Relaxed structures: LuAlO3

In LuAlO3, one Al atom in 8 was replaced by Ge, Cd or In. All runs used one cell of 40 atoms, in which the atoms and the lattice relaxed.

LuAlO3 (Imma), relaxed in r2SCAN:
{"group": "Imma", "cell": {"a": 5.167, "b": 7.413, "c": 5.179}, "sites": [["Al", "4a", 0, 0, 0], ["Lu", "4e", 0, 0.25, 0.48], ["O", "4e", 0, 0.25, 0.8997], ["O", "8g", 0.25, 0.0557, 0.25]]}

LuAlO3 (Imma), relaxed in r2SCAN+D3(BJ)-ATM:
{"group": "Imma", "cell": {"a": 5.156, "b": 7.392, "c": 5.172}, "sites": [["Al", "4a", 0, 0, 0], ["Lu", "4e", 0, 0.25, 0.4804], ["O", "4e", 0, 0.25, 0.9001], ["O", "8g", 0.25, 0.0554, 0.25]]}

Ge substituting for Al in LuAlO3 (Imma), 1 in 8, relaxed in r2SCAN:
{"group": "C2/m", "cell": {"a": 10.446, "b": 10.412, "c": 9.008, "beta": 125.41}, "sites": [["Al", "2c", 0, 0, 0.5], ["Al", "4f", 0.25, 0.25, 0.5], ["Al", "4g", 0, 0.2504, 0], ["Al", "4i", 0.2487, 0.5, 0.9982], ["Ge", "2d", 0, 0.5, 0.5], ["Lu", "4i", 0.1101, 0, 0.2462], ["Lu", "4i", 0.1167, 0.5, 0.245], ["Lu", "8j", 0.1191, 0.2452, 0.7544], ["O", "4i", 0.1723, 0, 0.7505], ["O", "4i", 0.1759, 0.5, 0.7459], ["O", "8j", 0.0931, 0.3755, 0.4401], ["O", "8j", 0.0981, 0.1251, 0.4449], ["O", "8j", 0.0994, 0.3749, 0.9468], ["O", "8j", 0.0998, 0.1246, 0.9498], ["O", "8j", 0.1743, 0.2517, 0.2512]]}

Ge substituting for Al in LuAlO3 (Imma), 1 in 8, relaxed in PBEsol:
{"group": "C2/m", "cell": {"a": 10.447, "b": 10.404, "c": 9.019, "beta": 125.38}, "sites": [["Al", "2c", 0, 0, 0.5], ["Al", "4f", 0.25, 0.25, 0.5], ["Al", "4g", 0, 0.2504, 0], ["Al", "4i", 0.2488, 0.5, 0.9984], ["Ge", "2d", 0, 0.5, 0.5], ["Lu", "4i", 0.1095, 0, 0.2464], ["Lu", "4i", 0.1161, 0.5, 0.2448], ["Lu", "8j", 0.1186, 0.2452, 0.7545], ["O", "4i", 0.1733, 0, 0.7505], ["O", "4i", 0.1777, 0.5, 0.7467], ["O", "8j", 0.0924, 0.3751, 0.4376], ["O", "8j", 0.0972, 0.1251, 0.4434], ["O", "8j", 0.0987, 0.3749, 0.9455], ["O", "8j", 0.0988, 0.1246, 0.948], ["O", "8j", 0.1754, 0.2516, 0.2511]]}

Ge substituting for Al in LuAlO3 (Imma), 1 in 8, relaxed in r2SCAN+D3(BJ)-ATM:
{"group": "C2/m", "cell": {"a": 10.431, "b": 10.388, "c": 8.987, "beta": 125.44}, "sites": [["Al", "2c", 0, 0, 0.5], ["Al", "4f", 0.25, 0.25, 0.5], ["Al", "4g", 0, 0.2504, 0], ["Al", "4i", 0.2487, 0.5, 0.9981], ["Ge", "2d", 0, 0.5, 0.5], ["Lu", "4i", 0.1101, 0, 0.2461], ["Lu", "4i", 0.1169, 0.5, 0.2451], ["Lu", "8j", 0.1193, 0.2452, 0.7544], ["O", "4i", 0.1721, 0, 0.7505], ["O", "4i", 0.1758, 0.5, 0.746], ["O", "8j", 0.0932, 0.3754, 0.4404], ["O", "8j", 0.0982, 0.1251, 0.4453], ["O", "8j", 0.0994, 0.3749, 0.947], ["O", "8j", 0.1, 0.1246, 0.9501], ["O", "8j", 0.174, 0.2516, 0.2512]]}

Cd substituting for Al in LuAlO3 (Imma), 1 in 8, spin-polarized, relaxed in r2SCAN:
{"group": "C2/m", "cell": {"a": 10.432, "b": 10.415, "c": 9.223, "beta": 124.06}, "sites": [["Al", "2c", 0, 0, 0.5], ["Al", "4f", 0.25, 0.25, 0.5], ["Al", "4g", 0, 0.2548, 0], ["Al", "4i", 0.2498, 0, 0.994], ["Cd", "2d", 0, 0.5, 0.5], ["Lu", "4i", 0.1227, 0, 0.2321], ["Lu", "4i", 0.1399, 0.5, 0.2538], ["Lu", "8j", 0.1419, 0.2478, 0.7565], ["O", "4i", 0.075, 0, 0.749], ["O", "4i", 0.0815, 0.5, 0.7793], ["O", "8j", 0.0694, 0.2599, 0.2508], ["O", "8j", 0.1467, 0.1265, 0.0456], ["O", "8j", 0.1514, 0.126, 0.5564], ["O", "8j", 0.1567, 0.3749, 0.0661], ["O", "8j", 0.1824, 0.3695, 0.5861]]}

Cd substituting for Al in LuAlO3 (Imma), 1 in 8, spin-polarized, relaxed in PBEsol:
{"group": "C2/m", "cell": {"a": 10.431, "b": 10.404, "c": 9.208, "beta": 124.01}, "sites": [["Al", "2c", 0, 0, 0.5], ["Al", "4f", 0.25, 0.25, 0.5], ["Al", "4g", 0, 0.2552, 0], ["Al", "4i", 0.249, 0, 0.9935], ["Cd", "2d", 0, 0.5, 0.5], ["Lu", "4i", 0.1231, 0, 0.2319], ["Lu", "4i", 0.1407, 0.5, 0.2545], ["Lu", "8j", 0.1424, 0.2481, 0.7565], ["O", "4i", 0.074, 0, 0.749], ["O", "4i", 0.0806, 0.5, 0.7787], ["O", "8j", 0.0686, 0.2611, 0.2509], ["O", "8j", 0.147, 0.1266, 0.0464], ["O", "8j", 0.1518, 0.1261, 0.5576], ["O", "8j", 0.1573, 0.3751, 0.067], ["O", "8j", 0.1837, 0.3698, 0.588]]}

Cd substituting for Al in LuAlO3 (Imma), 1 in 8, spin-polarized, relaxed in r2SCAN+D3(BJ)-ATM:
{"group": "C2/m", "cell": {"a": 10.419, "b": 10.389, "c": 9.2, "beta": 124.11}, "sites": [["Al", "2c", 0, 0, 0.5], ["Al", "4f", 0.25, 0.25, 0.5], ["Al", "4g", 0, 0.2548, 0], ["Al", "4i", 0.2498, 0, 0.9939], ["Cd", "2d", 0, 0.5, 0.5], ["Lu", "4i", 0.1223, 0, 0.232], ["Lu", "4i", 0.1398, 0.5, 0.2539], ["Lu", "8j", 0.1416, 0.2479, 0.7565], ["O", "4i", 0.0752, 0, 0.7489], ["O", "4i", 0.0815, 0.5, 0.7792], ["O", "8j", 0.0697, 0.2599, 0.2508], ["O", "8j", 0.1465, 0.1265, 0.0452], ["O", "8j", 0.1511, 0.1261, 0.556], ["O", "8j", 0.1566, 0.3749, 0.0659], ["O", "8j", 0.1823, 0.3697, 0.5859]]}

In substituting for Al in LuAlO3 (Imma), 1 in 8, relaxed in r2SCAN:
{"group": "C2/m", "cell": {"a": 10.449, "b": 10.453, "c": 9.142, "beta": 124.2}, "sites": [["Al", "2d", 0, 0.5, 0.5], ["Al", "4f", 0.25, 0.25, 0.5], ["Al", "4g", 0, 0.2467, 0], ["Al", "4i", 0.2497, 0, 0.0024], ["In", "2c", 0, 0, 0.5], ["Lu", "4i", 0.1254, 0.5, 0.2382], ["Lu", "4i", 0.1403, 0, 0.2521], ["Lu", "8j", 0.1413, 0.2545, 0.7562], ["O", "4i", 0.076, 0.5, 0.7502], ["O", "4i", 0.0775, 0, 0.7696], ["O", "8j", 0.0685, 0.2425, 0.2486], ["O", "8j", 0.1494, 0.3741, 0.0498], ["O", "8j", 0.1518, 0.3752, 0.5561], ["O", "8j", 0.1555, 0.1245, 0.0623], ["O", "8j", 0.1755, 0.1309, 0.578]]}

In substituting for Al in LuAlO3 (Imma), 1 in 8, relaxed in PBEsol:
{"group": "C2/m", "cell": {"a": 10.443, "b": 10.44, "c": 9.14, "beta": 124.16}, "sites": [["Al", "2c", 0, 0, 0.5], ["Al", "4f", 0.25, 0.25, 0.5], ["Al", "4g", 0, 0.2535, 0], ["Al", "4i", 0.2499, 0.5, 0.0026], ["In", "2d", 0, 0.5, 0.5], ["Lu", "4i", 0.1254, 0, 0.2375], ["Lu", "4i", 0.1409, 0.5, 0.2523], ["Lu", "8j", 0.1419, 0.2458, 0.7565], ["O", "4i", 0.0752, 0, 0.7501], ["O", "4i", 0.0767, 0.5, 0.7696], ["O", "8j", 0.0679, 0.2578, 0.2489], ["O", "8j", 0.1496, 0.1259, 0.0504], ["O", "8j", 0.1524, 0.1249, 0.5574], ["O", "8j", 0.156, 0.3755, 0.0632], ["O", "8j", 0.1767, 0.3694, 0.5802]]}

In substituting for Al in LuAlO3 (Imma), 1 in 8, relaxed in r2SCAN+D3(BJ)-ATM:
{"group": "C2/m", "cell": {"a": 10.436, "b": 10.429, "c": 9.12, "beta": 124.25}, "sites": [["Al", "2c", 0, 0, 0.5], ["Al", "4f", 0.25, 0.25, 0.5], ["Al", "4g", 0, 0.2534, 0], ["Al", "4i", 0.2498, 0.5, 0.0026], ["In", "2d", 0, 0.5, 0.5], ["Lu", "4i", 0.1251, 0, 0.2381], ["Lu", "4i", 0.1402, 0.5, 0.2522], ["Lu", "8j", 0.141, 0.2456, 0.7563], ["O", "4i", 0.0762, 0, 0.7501], ["O", "4i", 0.0776, 0.5, 0.7696], ["O", "8j", 0.0688, 0.2577, 0.2487], ["O", "8j", 0.1491, 0.1259, 0.0494], ["O", "8j", 0.1515, 0.1248, 0.5557], ["O", "8j", 0.1554, 0.3754, 0.0621], ["O", "8j", 0.1755, 0.3692, 0.578]]}
